Relaxed structures: amorphous SiO2/HfO2 with an oxide layer of 50% Pr and 50% Sr

Each slab has the added oxide between SiO2 below and HfO2 above. Learned potentials melted, quenched and relaxed it. DFT then relaxed only its middle, for up to 12 steps.

A slab (Hf24O106Pr4Si24Sr4), relaxed in r2SCAN:
162
Lattice="10.5 0 0 0 10.5 0 0 0 29" pbc="T T F"
O 1.267 0.123 5.114
O 0.49 7.967 5.219
O 6.557 0.323 5.309
O 2.345 2.781 5.286
O 3.813 0.568 5.426
O 9.202 10.196 5.355
O 9.549 5.747 5.607
Si 2.338 1.19 5.744
O 5.148 8.707 5.715
Si 0.176 9.542 5.686
O 1.743 5.409 5.772
O 7.135 4.186 5.932
O 4.388 4.452 6
Si 0.481 6.482 6.005
O 7.004 6.656 6.028
Si 5.132 10.328 5.972
Si 2.765 4.144 6.141
Si 7.849 10.387 6.24
Si 8.097 5.47 6.308
Si 6.256 7.944 6.647
Si 5.749 4.013 6.823
O 7.51 8.94 6.91
O 1.971 1.234 7.327
O 0.181 9.492 7.301
O 5.652 2.505 7.377
O 7.8 0.941 7.501
O 5.297 0.058 7.597
O 0.517 6.892 7.579
O 2.685 3.723 7.712
O 8.501 5.274 7.883
O 5.387 7.601 7.977
Si 6.307 1.23 8.149
O 5.978 4.854 8.213
Si 0.326 8.301 8.369
Si 2.272 2.344 8.457
Si 5.704 6.268 9.016
O 1.739 8.538 9.064
O 0.889 2.936 9.212
Sr 3.57 9.733 9.309
Si 8.327 5.165 9.438
O 9.615 8.461 9.459
O 3.167 1.618 9.552
O 6.353 1.018 9.751
O 7.157 6.301 9.82
O 7.809 3.689 9.947
O 9.9 5.14 9.911
O 4.372 6.267 9.953
O 0.144 0.404 10.314
Si 0.406 3.936 10.376
Si 9.79 9.637 10.617
O 8.221 10.009 11.063
Si 7.035 0.578 11.184
O 1.734 4.374 11.203
Si 3.639 6.821 11.321
Si 8.337 3.294 11.431
O 2.075 7.24 11.391
O 9.963 3.065 11.453
O 4.498 8.209 11.53
Sr 1.797 1.299 11.781
O 7.576 1.947 11.926
O 10.481 8.921 11.957
O 10.175 6.343 12.109
O 5.904 10.381 12.133
O 8.062 4.627 12.324
Si 0.755 7.541 12.313
Si 2.719 4.319 12.533
O 3.758 5.654 12.462
O 3.522 2.958 12.616
Si 4.757 9.331 12.725
Si 8.854 5.929 12.942
O 3.368 10.096 12.966
O 7.931 7.151 13.354
O 1.811 4.426 13.87
O 1.186 7.654 13.871
O 5.351 8.588 14.022
O 1.244 1.222 14.337
O 9.516 5.291 14.318
Pr 7.615 9.017 14.689
Sr 3.4 2.483 14.991
Pr 2.07 9.709 14.956
Sr 9.901 2.413 15.078
O 7.142 5.136 15.542
Pr 1.315 5.916 15.468
Pr 5.151 6.455 15.459
Si 8.636 5.669 15.676
O 8.529 0.515 15.801
O 2.998 7.579 16.029
O 9.104 7.196 16.089
O 3.533 0.397 16.222
O 3.483 4.68 16.188
O 6.67 7.835 16.366
O 9.601 4.743 16.648
O 9.763 2.367 17.683
Hf 8.505 0.678 17.815
O 4.427 2.467 17.815
O 9.544 9.373 17.774
O 1.733 9.46 17.779
O 7.192 2.429 17.86
O 1.956 2.477 17.854
O 1.75 5.907 17.875
Hf 8.13 7.888 17.865
O 7.056 9.704 17.913
Hf 2.988 7.736 18.008
Hf 3.253 0.687 18.138
Hf 3.259 4.15 18.123
O 7.58 5.848 18.126
Hf 8.475 3.961 18.178
O 4.553 6.393 18.164
O 4.243 9.194 18.485
Hf 0.591 2.355 19.345
O 9.81 7.431 19.264
Hf 0.42 9.395 19.311
Hf 5.809 2.454 19.373
Hf 6.031 5.836 19.426
O 9.899 0.658 19.488
O 4.735 4.243 19.546
O 9.935 4.209 19.513
Hf 0.583 5.911 19.508
Hf 5.887 9.687 19.495
O 4.652 0.814 19.668
O 1.888 0.673 19.834
O 6.87 7.767 19.764
O 7.182 0.784 19.911
O 7.211 4.111 19.903
O 1.964 4.192 19.876
O 1.898 7.675 19.857
O 0.752 2.448 21.538
O 5.998 2.454 21.544
O 5.996 5.948 21.529
O 0.744 5.952 21.542
O 0.745 9.443 21.544
O 5.998 9.444 21.537
O 3.276 2.446 21.737
O 8.525 2.45 21.732
O 3.27 5.948 21.73
O 8.523 5.95 21.741
O 3.273 9.446 21.732
O 8.524 9.451 21.745
Hf 2.161 0.696 22.023
Hf 7.412 0.7 22.027
Hf 2.16 4.197 22.021
Hf 7.409 4.201 22.022
Hf 2.155 7.697 22.026
Hf 7.411 7.699 22.022
Hf 4.744 2.447 23.126
Hf 9.996 2.45 23.121
Hf 4.746 5.947 23.114
Hf 9.994 5.949 23.129
Hf 4.744 9.445 23.119
Hf 9.996 9.449 23.131
O 0.789 0.699 23.494
O 6.038 0.697 23.495
O 0.789 4.201 23.494
O 3.598 4.199 23.547
O 6.038 4.204 23.494
O 0.788 7.7 23.504
O 3.597 7.697 23.546
O 6.037 7.694 23.49
O 3.598 0.695 23.55
O 8.849 0.706 23.555
O 8.847 4.198 23.551
O 8.846 7.7 23.556

A slab (Hf24O106Pr4Si24Sr4), relaxed in r2SCAN:
162
Lattice="10.5 0 0 0 10.5 0 0 0 29" pbc="T T F"
O 7.506 3.908 5.085
O 5.923 6.235 5.275
O 10.264 2.8 5.363
Si 6.281 4.722 5.846
Si 8.931 3.667 5.872
O 4.933 3.802 5.918
O 3.517 6.931 5.904
O 5.306 8.948 5.917
O 1.143 0.468 5.993
O 2.437 2.69 5.999
Si 5.055 7.336 6.141
O 4.754 1.205 6.211
O 9.44 5.187 6.181
Si 0.943 2.064 6.278
O 1.452 8.335 6.399
Si 3.985 2.627 6.548
O 1.377 5.684 6.724
Si 2.263 7.018 6.907
Si 4.836 10.209 6.875
Si 1.723 9.815 6.978
O 8.547 2.899 7.254
O 6.855 5.044 7.336
O 3.308 9.922 7.303
Si 10.419 5.594 7.403
O 5.298 7.05 7.728
O 0.447 2.175 7.848
O 3.798 2.827 8.152
O 10.167 6.987 8.179
O 5.816 10.239 8.181
Si 6.586 6.3 8.32
Si 9.658 3 8.433
O 7.691 7.498 8.385
O 1.031 9.946 8.399
O 2.628 7.058 8.488
O 10.247 4.505 8.585
Si 9.083 7.618 9.227
O 9.513 9.128 9.543
Si 4.443 2.493 9.626
O 6.043 2.944 9.641
O 8.868 2.502 9.717
O 6.077 5.839 9.826
Si 5.736 10.441 9.764
Si 0.552 9.58 9.851
O 4.437 0.898 9.977
Si 2.285 6.972 10.041
O 7.061 0.691 10.34
Si 7.371 2.28 10.329
O 1.36 5.776 10.455
O 1.593 8.436 10.473
O 5.669 9.009 10.483
O 0.456 0.33 10.847
O 3.582 3.175 10.805
O 9.02 7.051 10.783
O 3.72 6.871 10.855
Si 5.14 6.108 11.143
O 7.604 2.912 11.799
O 4.952 4.824 12.133
Si 6.047 8.707 12.057
O 5.911 7.076 12.19
Si 8.923 7.935 12.226
O 7.636 8.916 12.29
Si 0.082 0.115 12.445
Si 3.88 3.552 12.393
Pr 0.414 5.262 12.443
O 10.152 8.996 12.495
O 9.244 0.989 12.79
Sr 2.678 8.724 12.923
Si 8.607 2.477 13.02
O 5.124 9.549 13.004
O 2.548 4.149 13.133
O 1.427 0.308 13.257
O 8.977 6.773 13.328
O 4.552 2.477 13.36
O 9.83 3.441 13.375
O 1.283 6.79 13.802
O 7.632 2.593 14.292
Sr 6.6 4.924 14.295
Sr 6.105 0.634 14.609
O 3.684 7.697 14.948
Sr 2.662 1.73 14.959
Pr 2.809 5.539 15.179
Pr 10.076 7.175 15.505
O 4.061 10.246 15.804
O 0.657 1.119 15.872
Pr 9.42 2.501 15.948
O 8.268 5.51 15.908
O 8.058 0.528 16.019
O 4.85 4.758 16.022
O 0.721 5.191 16.036
Si 3.241 8.831 15.982
O 1.603 8.999 15.972
O 2.223 3.388 17.426
O 9.618 9.074 17.406
Hf 0.821 10.362 17.43
O 3.58 8.483 17.528
O 6.304 9.199 17.749
O 6.065 1.206 17.76
O 2.852 6.015 17.802
O 6.327 6.527 17.788
O 9.916 6.494 17.848
O 2.709 0.722 17.866
O 9.733 1.119 17.945
Hf 8.094 5.418 17.862
Hf 7.952 10.431 17.872
O 9.513 3.849 18.042
Hf 4.82 5.139 17.972
Hf 1.034 4.983 18.084
Hf 4.564 10.281 18.137
O 6.713 3.996 18.301
O 1.203 8.865 19.004
Hf 2.651 2.366 19.158
O 4.354 3.574 19.174
Hf 6.087 2.411 19.339
Hf 2.864 7.602 19.282
Hf 6.345 7.867 19.336
Hf 9.882 7.911 19.275
Hf 9.931 2.4 19.448
O 8.134 8.995 19.514
O 7.962 1.451 19.709
O 1.059 3.657 19.652
O 4.601 6.386 19.744
O 8.08 6.417 19.745
O 4.55 8.952 19.685
O 0.99 1.122 19.784
O 4.47 1.13 19.787
O 1.104 6.408 19.767
O 2.785 2.328 21.448
O 6.286 2.332 21.448
O 9.786 2.327 21.45
O 2.784 7.575 21.432
O 6.282 7.579 21.432
O 9.788 7.576 21.436
O 2.785 5.046 21.633
O 9.789 5.046 21.631
O 6.287 5.05 21.635
O 2.784 10.3 21.64
O 6.286 10.304 21.643
O 9.784 10.3 21.639
Hf 1.035 0.914 21.931
Hf 4.535 0.914 21.93
Hf 8.036 0.916 21.933
Hf 1.037 6.162 21.914
Hf 4.535 6.162 21.914
Hf 8.039 6.162 21.912
Hf 2.786 3.577 23.031
Hf 6.287 3.58 23.03
Hf 9.788 3.58 23.03
Hf 2.784 8.821 23.021
Hf 6.285 8.822 23.021
Hf 9.785 8.824 23.023
O 1.039 2.281 23.407
O 4.537 2.28 23.406
O 8.037 2.282 23.407
O 1.036 4.724 23.449
O 4.535 4.723 23.447
O 8.039 4.725 23.445
O 1.038 7.526 23.391
O 4.534 7.525 23.389
O 8.034 7.527 23.385
O 1.033 9.968 23.453
O 4.533 9.966 23.451
O 8.036 9.968 23.454

A slab (Hf24O106Pr4Si24Sr4), relaxed in r2SCAN:
162
Lattice="10.5 0 0 0 10.5 0 0 0 29" pbc="T T F"
O 0.204 5.249 5.235
O 2.096 7.242 5.368
O 9.776 2.42 5.489
O 7.091 1.838 5.635
O 10 7.893 5.59
O 7.37 8.236 5.573
O 4.869 7.239 5.704
O 8.949 10.359 5.699
Si 0.604 6.722 5.855
Si 8.625 1.405 6.121
Si 10.411 3.842 6.072
O 4.255 3.054 6.24
Si 3.409 7.758 6.213
Si 8.78 8.806 6.172
O 3.461 9.398 6.237
Si 6.324 7.329 6.426
Si 5.748 2.313 6.523
O 7.015 5.874 6.615
O 1.421 3.504 6.655
O 5.224 0.851 7.044
O 9.135 4.276 6.984
O 2.651 1.291 7.231
Si 2.862 2.906 7.161
Si 3.783 0.12 7.268
O 6.499 3.457 7.395
Si 7.624 4.631 7.439
O 0.657 6.54 7.473
O 3.221 7.095 7.691
O 8.755 1.414 7.765
O 8.639 8.682 7.82
O 6.136 8.044 7.889
Si 1.826 6.92 8.514
O 3.176 3.6 8.62
O 3.758 9.966 8.729
Si 7.291 8.768 8.779
O 7.843 4.937 9.002
O 7.026 10.352 9.027
Si 8.016 1.162 9.188
O 1.628 8.447 9.165
O 1.658 5.896 9.729
O 7.248 2.471 9.761
Si 3.006 9.021 9.763
O 7.758 8.067 10.143
O 3.986 1.771 10.226
Si 3.168 3.175 10.152
O 9.188 0.956 10.284
Si 7.7 3.96 10.308
O 3.902 7.846 10.446
O 1.67 2.858 10.754
O 2.668 10.068 10.993
O 9.028 3.994 11.204
O 3.873 4.156 11.199
O 6.504 4.433 11.331
Si 3.753 0.728 11.414
Pr 0.392 5.416 11.676
Si 8.289 8.29 11.667
O 5.184 0.132 11.811
Si 9.284 0.752 11.883
Si 3.7 7.283 11.985
O 9.249 9.609 11.969
Si 5.115 4.578 12.169
O 9.293 7.15 12.155
O 0.386 1.053 12.303
Si 1.497 2.252 12.279
O 4.782 6.159 12.386
O 2.182 6.964 12.37
O 6.872 8.606 12.411
O 2.933 1.472 12.647
Sr 1.08 9.069 12.738
Si 5.548 9.404 12.833
O 4.145 8.572 12.909
O 8.367 1.379 12.994
O 1.147 3.524 13.159
Sr 8.07 3.736 13.582
O 5.27 3.893 13.614
O 9.915 5.31 14.191
O 5.77 10.14 14.255
O 5.904 7.541 14.888
O 0.51 9.196 15.02
Sr 4.359 1.748 15.237
Hf 0.665 3.932 15.237
O 9.482 2.782 15.295
Sr 4.408 5.825 15.416
Si 6.289 8.993 15.37
Pr 9.541 0.551 15.478
Pr 9.848 7.245 15.453
O 1.967 2.435 15.604
O 1.808 5.596 15.65
O 7.937 9.119 15.584
O 5.693 9.603 16.735
O 3.29 0.733 17.227
O 5.733 1.591 17.194
O 3.406 7.25 17.287
O 0.508 0.713 17.407
O 0.679 4.011 17.432
O 0.652 7.303 17.432
Pr 2.058 9.261 17.358
O 8.291 0.584 17.536
O 3.297 4.029 17.45
O 6.012 4.291 17.48
O 8.601 7.359 17.493
O 8.525 4.147 17.586
Hf 2.072 2.302 17.74
Hf 2.08 5.726 17.755
O 6.149 7.363 17.792
Hf 7.326 2.477 17.929
Hf 7.381 9.102 17.865
Hf 7.362 5.758 18.156
Hf 4.732 0.607 18.796
Hf 4.595 7.539 19.044
O 3.672 9.323 19.037
Hf 9.896 0.545 19.105
Hf 4.647 4.037 19.065
Hf 9.96 4.029 19.109
Hf 10.02 7.515 19.123
O 3.575 2.247 19.236
O 8.834 2.301 19.349
O 3.542 5.775 19.304
O 8.862 9.24 19.256
O 0.832 9.269 19.439
O 6.173 9.507 19.436
O 0.858 2.315 19.476
O 6.143 2.384 19.541
O 0.865 5.75 19.484
O 8.84 5.797 19.518
O 6.06 5.681 19.64
O 4.962 0.551 21.19
O 10.213 0.552 21.189
O 4.962 4.051 21.192
O 10.212 4.05 21.186
O 4.962 7.55 21.188
O 10.211 7.556 21.188
O 7.491 0.548 21.389
O 2.241 0.555 21.383
O 7.488 4.047 21.385
O 2.24 4.054 21.385
O 2.24 7.556 21.38
O 7.49 7.552 21.387
Hf 1.126 2.304 21.671
Hf 6.375 2.298 21.675
Hf 1.126 5.806 21.669
Hf 6.376 5.8 21.674
Hf 1.123 9.305 21.669
Hf 6.375 9.301 21.674
Hf 8.963 0.55 22.777
Hf 3.709 0.552 22.775
Hf 8.963 4.049 22.772
Hf 3.712 4.053 22.776
Hf 3.709 7.554 22.772
Hf 8.962 7.553 22.774
O 5.006 2.301 23.148
O 10.257 2.304 23.145
O 5.008 5.805 23.148
O 10.258 5.805 23.142
O 5 9.301 23.142
O 10.254 9.305 23.144
O 2.564 2.305 23.2
O 7.816 2.301 23.202
O 2.566 5.806 23.195
O 7.818 5.8 23.197
O 2.559 9.305 23.199
O 7.811 9.301 23.207

A slab (Hf24O106Pr4Si24Sr4), relaxed in r2SCAN:
162
Lattice="10.5 0 0 0 10.5 0 0 0 29" pbc="T T F"
O 7.592 0.254 5.135
O 5.003 0.852 5.125
O 8.409 8.034 5.14
O 2.281 0.068 5.411
O 10.147 10.115 5.361
O 7.334 5.437 5.512
O 4.732 4.597 5.575
O 6.743 2.852 5.681
Si 8.635 9.6 5.662
Si 6.46 1.243 5.795
O 2.041 4.934 5.848
Si 3.574 0.929 5.923
O 3.147 2.494 5.878
O 9.927 5.965 5.945
Si 8.407 6.592 5.971
Si 6.264 4.363 6.13
Si 3.355 4.049 6.263
Si 0.918 10.482 6.309
Si 0.693 5.272 6.716
O 0.814 1.424 7.032
O 8.428 9.501 7.272
O 3.861 0.274 7.399
O 6.341 0.931 7.388
O 0.218 3.897 7.381
O 7.872 6.981 7.463
O 0.94 9.397 7.513
O 5.873 8.886 7.579
O 6.105 4.55 7.762
O 3.555 4.084 7.889
O 1.153 6.205 7.944
Si 7.405 8.448 7.967
Si 5.293 10.36 8.04
Si 0.314 2.493 8.122
O 9.287 2.164 8.515
Si 4.897 4.13 8.802
Si 0.7 9.438 9.1
O 1.329 2.686 9.417
Si 0.845 6.476 9.51
O 0.109 7.975 9.593
O 7.357 8.454 9.577
O 10.154 0.066 9.708
O 5.286 2.819 9.712
O 5.357 10.233 9.654
O 2.125 9.776 9.771
Si 9.094 1.419 9.938
O 4.624 5.297 9.892
O 4.687 7.792 10.11
O 10.289 5.399 10.185
O 2.272 6.539 10.22
Si 5.883 8.833 10.37
O 7.923 0.659 10.658
Si 3.852 6.502 10.694
O 9.433 2.709 10.878
Si 1.887 2.775 10.982
Si 4.966 2.849 11.341
O 3.38 3.316 11.277
Si 9.955 4.196 11.271
Si 2.042 10.18 11.342
O 1.781 1.264 11.52
Pr 8.845 9.297 11.573
O 6.515 8.786 11.831
O 0.93 3.788 11.86
O 6.109 3.796 12.024
O 0.858 9.349 12.04
O 3.481 9.756 12.021
O 4.924 1.497 12.254
O 8.825 4.698 12.326
O 3.84 6.518 12.281
Si 4.247 0.274 13.119
Si 7.321 4.231 13.071
Sr 5.474 7.476 13.625
O 6.98 5.616 13.808
O 8.955 9.793 13.812
O 2.938 0.575 14.028
Pr 2.035 8.577 13.989
O 5.316 9.979 13.981
O 7.713 3.022 14.055
O 0.811 6.715 14.227
Sr 9.055 6.388 14.837
Sr 10.003 2.705 14.905
O 1.935 3.062 14.976
Sr 6.648 1.073 15.195
Si 9.703 9.931 15.241
O 0.806 10.262 15.208
O 3.564 7.415 15.333
Pr 2.082 5.331 15.419
Hf 2.421 1.385 15.837
O 9.075 0.725 16.031
O 4.395 1.438 16.047
O 9.432 8.49 15.991
O 10.274 4.769 16.165
O 0.838 1.907 17.34
Pr 4.249 8.051 17.486
O 2.921 10.287 17.597
O 2.927 5.824 17.662
O 5.586 6.069 17.706
O 8.258 6.341 17.668
O 5.647 9.984 17.653
O 3.2 2.87 17.799
O 5.838 2.896 17.79
O 8.72 2.871 17.912
Hf 9.597 4.778 18.041
Hf 9.359 8.134 18.005
O 8.257 9.867 17.998
Hf 4.569 1.15 18.055
Hf 9.669 0.955 18.156
Hf 4.554 4.454 18.274
O 0.281 9.529 18.274
O 0.243 6.685 18.386
Hf 1.793 2.672 19.246
O 0.681 4.345 19.208
Hf 1.879 6.117 19.339
Hf 6.908 6.335 19.329
Hf 1.89 9.981 19.321
Hf 7.171 2.833 19.367
Hf 6.848 9.81 19.381
O 2.733 8.047 19.55
O 5.817 8.045 19.457
O 5.922 1.134 19.627
O 0.605 1.096 19.706
O 3.213 1.087 19.788
O 8.428 1.132 19.831
O 5.881 4.546 19.762
O 8.392 4.661 19.786
O 8.379 7.995 19.814
O 3.175 4.514 19.851
O 1.991 2.814 21.463
O 7.239 2.818 21.474
O 1.988 6.318 21.467
O 7.235 6.32 21.48
O 1.986 9.81 21.463
O 7.234 9.813 21.476
O 4.52 2.814 21.664
O 9.767 2.816 21.668
O 4.518 6.314 21.661
O 9.764 6.316 21.668
O 4.515 9.811 21.669
O 9.763 9.811 21.672
Hf 3.406 1.062 21.946
Hf 3.404 4.563 21.946
Hf 3.401 8.062 21.949
Hf 8.654 1.063 21.958
Hf 8.652 4.564 21.961
Hf 8.648 8.064 21.962
Hf 0.744 2.812 23.051
Hf 5.989 2.812 23.058
Hf 0.739 6.312 23.054
Hf 5.984 6.313 23.061
Hf 0.743 9.81 23.053
Hf 5.988 9.811 23.061
O 2.037 1.06 23.417
O 7.284 1.065 23.429
O 2.038 4.559 23.42
O 7.284 4.56 23.435
O 2.037 8.065 23.427
O 7.284 8.067 23.441
O 4.842 1.064 23.48
O 10.097 1.063 23.48
O 4.841 4.566 23.477
O 10.096 4.566 23.482
O 4.841 8.06 23.48
O 10.095 8.06 23.485

A slab (Hf24O106Pr4Si24Sr4), relaxed in r2SCAN:
162
Lattice="10.5 0 0 0 10.5 0 0 0 29" pbc="T T F"
O 1.678 7.81 5.003
O 2.26 10.498 5.236
O 1.025 2.388 5.446
O 1.518 5.007 5.501
O 9.948 6.637 5.469
O 4.038 8.484 5.655
O 7.526 5.428 5.774
Si 1.042 6.544 5.785
Si 2.509 8.99 5.761
Si 2.102 1.363 6.111
O 3.497 2.172 6.101
O 5.216 6.1 6.136
O 5.747 3.474 6.176
Si 0.705 3.779 6.221
O 9.637 4.157 6.194
O 5.687 0.768 6.261
Si 9.001 5.64 6.323
Si 6.244 4.941 6.622
Si 4.978 2.168 6.716
Si 4.938 7.596 6.664
O 6.199 8.6 6.936
O 2.074 9.091 7.314
O 1.365 6.654 7.384
Si 6.011 10.142 7.403
O 1.629 1.094 7.66
O 0.963 3.523 7.823
O 8.922 6.267 7.815
O 4.189 7.248 8.032
O 7.383 0.137 8.07
O 9.574 1.588 8.119
O 6.573 4.87 8.229
Si 1.471 7.997 8.309
O 4.911 2.234 8.359
O 4.709 10.22 8.428
Si 0.591 2.062 8.463
O 10.448 8.305 8.736
Si 8.236 1.189 8.938
O 7.41 2.566 9.018
Si 9.509 7.013 9.162
Si 4.635 1.007 9.417
Si 6.903 3.991 9.549
Si 3.774 7.048 9.532
O 3.589 5.47 9.738
O 2.333 7.791 9.67
O 0.864 1.975 10.038
O 10.359 5.853 9.954
O 3.215 0.847 10.137
O 8.505 7.59 10.338
O 8.152 4.532 10.416
O 4.929 7.722 10.398
O 8.363 0.644 10.48
O 5.623 3.996 10.547
O 5.739 1.104 10.602
Si 2.236 1.87 10.941
Si 4.11 4.472 10.897
O 3.07 3.249 10.967
Si 9.576 4.932 11.075
Si 6.992 0.471 11.434
O 6.575 9.418 11.545
O 10.495 3.884 11.794
Si 5.644 8.136 11.768
Si 8.342 7.317 11.975
O 6.739 6.981 12.18
O 1.82 1.29 12.348
O 3.962 5.282 12.271
O 9.217 5.987 12.297
Sr 9.925 1.724 12.638
O 7.369 1.077 12.848
O 4.523 8.204 12.91
Sr 1.394 5.783 13.068
O 8.874 8.389 13.051
O 1.023 8.341 13.432
Sr 2.771 9.952 13.521
Hf 4.724 6.272 13.911
Si 10.123 8.719 14.147
O 9.885 10.322 14.391
O 5.38 4.449 14.634
O 1.41 4.058 14.847
O 3.068 6.259 14.81
O 8.465 2.889 14.992
O 6.075 7.122 15.014
Pr 7.768 0.555 15.171
O 2.676 1.082 15.432
O 10.159 7.781 15.532
Pr 3.459 3.43 15.652
Hf 6.945 4.01 15.757
O 4.822 10.168 15.772
O 8.345 5.494 15.976
O 7.812 8.827 16.015
O 5.991 2.261 16.193
Pr 10.193 3.96 16.165
Hf 5.801 8.453 16.387
Si 3.517 0.355 16.586
Sr 1.877 7.218 16.842
Hf 8.732 7.237 16.963
O 4.234 7.412 17.117
O 8.048 1.45 17.476
O 3.945 1.578 17.636
O 2.978 9.703 17.565
O 6.535 4.591 17.735
O 3.657 4.661 17.66
O 10.312 5.783 17.779
O 6.767 7.24 17.884
O 6.41 9.837 17.935
Hf 5.98 1.295 18.022
O 0.052 10.288 18.005
O 0.457 2.971 18.246
Hf 5.076 6.062 18.288
Hf 9.568 1.363 18.68
O 8.873 8.138 18.904
O 1.71 7.99 19.271
O 5.781 2.531 19.49
Pr 3.341 3.292 19.509
Hf 10.363 4.577 19.462
O 8.807 3.024 19.626
O 4.979 7.784 19.645
Hf 6.73 8.773 19.572
Hf 0.048 9.104 19.563
Hf 3.309 9.219 19.559
Hf 7.101 4.06 19.665
O 5.179 10.368 19.997
O 1.786 0.001 20.111
O 8.845 0.08 20.064
O 1.696 4.962 20.064
O 5.242 5.11 20.067
O 8.597 5.467 20.088
O 3.455 4.028 21.711
O 6.958 4.029 21.713
O 10.458 4.03 21.715
O 3.457 9.279 21.7
O 6.955 9.281 21.701
O 10.458 9.284 21.699
O 3.456 1.305 21.895
O 6.957 1.305 21.898
O 10.457 1.31 21.896
O 3.457 6.552 21.906
O 6.958 6.553 21.904
O 10.457 6.555 21.895
Hf 1.706 0.19 22.182
Hf 5.205 0.189 22.181
Hf 8.707 0.192 22.181
Hf 1.706 5.438 22.195
Hf 5.207 5.439 22.196
Hf 8.708 5.438 22.197
Hf 3.457 2.771 23.291
Hf 6.957 2.771 23.293
Hf 10.457 2.771 23.294
Hf 3.457 8.027 23.287
Hf 6.958 8.027 23.287
Hf 10.458 8.026 23.282
O 1.707 1.621 23.713
O 5.205 1.622 23.711
O 8.707 1.622 23.715
O 1.708 4.064 23.667
O 5.205 4.064 23.666
O 8.706 4.064 23.669
O 1.702 6.877 23.717
O 5.207 6.877 23.72
O 8.711 6.878 23.716
O 1.706 9.317 23.653
O 5.205 9.318 23.654
O 8.703 9.317 23.65

A slab (Hf24O106Pr4Si24Sr4), relaxed in r2SCAN:
162
Lattice="10.5 0 0 0 10.5 0 0 0 29" pbc="T T F"
O 0.426 2.668 5.046
O 5.72 2.302 5.112
O 3.056 2.138 5.169
O 8.345 2.953 5.199
O 6.562 4.777 5.677
Si 6.883 3.196 5.807
Si 9.728 3.36 5.907
Si 4.426 1.811 5.96
Si 1.737 2.535 6.002
O 10.031 4.957 6.032
O 4.343 6.039 6.002
O 3.531 8.483 6.08
O 1.696 6.511 6.18
O 4.562 0.267 6.336
Si 3.181 6.99 6.582
Si 5.746 5.693 6.726
O 1.871 3.975 6.771
Si 0.891 5.282 6.872
O 1.403 1.349 7.079
O 6.633 6.939 7.214
Si 4.098 9.515 7.203
O 4.299 2.592 7.383
O 6.863 2.815 7.402
O 9.836 2.84 7.461
O 9.449 0.381 7.936
Si 0.095 1.511 8.034
O 5.412 4.876 8.087
O 5.341 8.984 8.092
Si 5.512 3.273 8.202
O 3.284 7.019 8.216
O 7.892 8.933 8.264
O 0.522 5.616 8.411
Si 6.588 8.017 8.418
O 2.936 9.624 8.354
Si 2.54 8.245 9.108
Si 8.554 10.203 9.092
O 0.963 7.995 9.209
O 0.472 1.647 9.589
O 7.449 0.747 9.732
O 5.691 2.792 9.707
Si 0.263 6.579 9.692
O 9.185 6.86 9.915
O 6.589 7.295 9.871
O 2.814 2.801 9.988
Sr 3.202 5.011 10.324
O 9.578 9.828 10.307
Si 1.765 1.778 10.545
Si 6.268 1.513 10.555
O 3.167 7.945 10.554
O 5.112 0.386 10.73
O 2.436 0.279 10.868
O 0.954 5.866 10.928
Si 7.894 7.101 10.866
Si 3.833 0.256 11.7
O 7.991 8.552 11.698
Si 9.325 9.52 11.889
O 6.538 2.155 11.992
O 1.268 2.229 12.088
O 7.755 6.079 12.053
Si 3.448 7.87 12.137
O 4.496 6.643 12.298
O 4.03 9.338 12.525
O 0.001 8.6 12.597
O 3.017 4.081 12.684
O 9.032 0.236 12.839
O 3.767 1.479 12.757
Sr 10.007 5.246 12.865
Si 2.566 2.558 13.055
O 8.401 3.534 13.128
O 2.233 7.4 13.101
Si 6.895 3.021 13.335
Sr 6.586 7.72 13.567
O 5.693 4.112 13.767
Hf 4.135 5.322 13.863
Si 0.942 8.158 13.873
Pr 9.368 1.779 14.459
O 2.199 2.313 14.597
O 7.007 2.086 14.654
O 0.26 7.006 14.782
O 1.667 9.259 14.803
O 4.589 6.931 15.07
O 10.288 4.028 15.151
O 2.85 4.857 15.307
O 7.167 6.278 15.489
O 6.759 9.001 15.643
Hf 1.445 3.556 16.128
O 8.652 0.504 16.445
O 0.526 1.53 16.376
Sr 5.529 3.264 16.354
Pr 2.421 0.141 16.508
Pr 2.467 7.003 16.497
Si 7.213 10.256 16.526
Pr 9.024 5.61 16.619
Hf 5.897 7.204 16.699
O 5.979 0.826 16.812
O 4.182 8.55 17.337
O 2.987 2.621 17.358
O 1.271 5.19 17.402
O 4.659 5.653 17.492
O 7.464 4.138 17.566
O 1.146 9.015 17.644
O 10.167 3.416 17.95
O 7.55 7.021 18.034
Hf 9.949 1.478 18.069
O 7.215 9.636 18.072
O 3.913 0.373 18.749
Hf 6.038 0.78 18.813
O 1.203 1.415 19.043
O 7.961 1.673 19.017
O 5.281 2.583 18.997
O 10.317 6.6 19.006
Hf 3.081 2.191 19.242
O 2.686 7.079 19.177
Hf 0.501 4.776 19.255
Hf 7.389 3.612 19.417
Hf 4.225 5.692 19.396
Hf 0.602 8.389 19.439
Hf 3.916 8.812 19.362
O 5.397 7.32 19.532
Hf 7.402 8.266 19.528
O 2.453 4.255 19.889
O 9.262 9.204 19.897
O 9.14 4.401 20.078
O 5.819 4.703 20.132
O 2.175 9.478 20.142
O 5.804 9.682 20.089
O 0.475 3.012 21.704
O 3.977 3.012 21.701
O 7.485 3.01 21.705
O 0.474 8.263 21.694
O 3.976 8.264 21.695
O 7.48 8.259 21.696
O 0.474 0.29 21.888
O 3.979 0.29 21.89
O 7.478 0.287 21.886
O 0.473 5.537 21.896
O 3.974 5.536 21.898
O 7.477 5.536 21.897
Hf 2.223 4.423 22.187
Hf 5.725 4.424 22.188
Hf 9.225 4.419 22.191
Hf 2.225 9.676 22.174
Hf 5.727 9.673 22.178
Hf 9.226 9.67 22.174
Hf 0.475 1.755 23.284
Hf 3.978 1.759 23.283
Hf 7.478 1.752 23.284
Hf 0.474 7.011 23.28
Hf 3.973 7.012 23.281
Hf 7.476 7.009 23.283
O 2.222 8.303 23.647
O 2.225 0.608 23.703
O 5.73 0.608 23.706
O 9.224 0.603 23.704
O 2.227 3.05 23.658
O 9.226 3.047 23.666
O 5.725 3.05 23.658
O 2.223 5.862 23.711
O 5.725 5.864 23.71
O 9.223 5.86 23.714
O 5.722 8.304 23.653
O 9.226 8.302 23.652
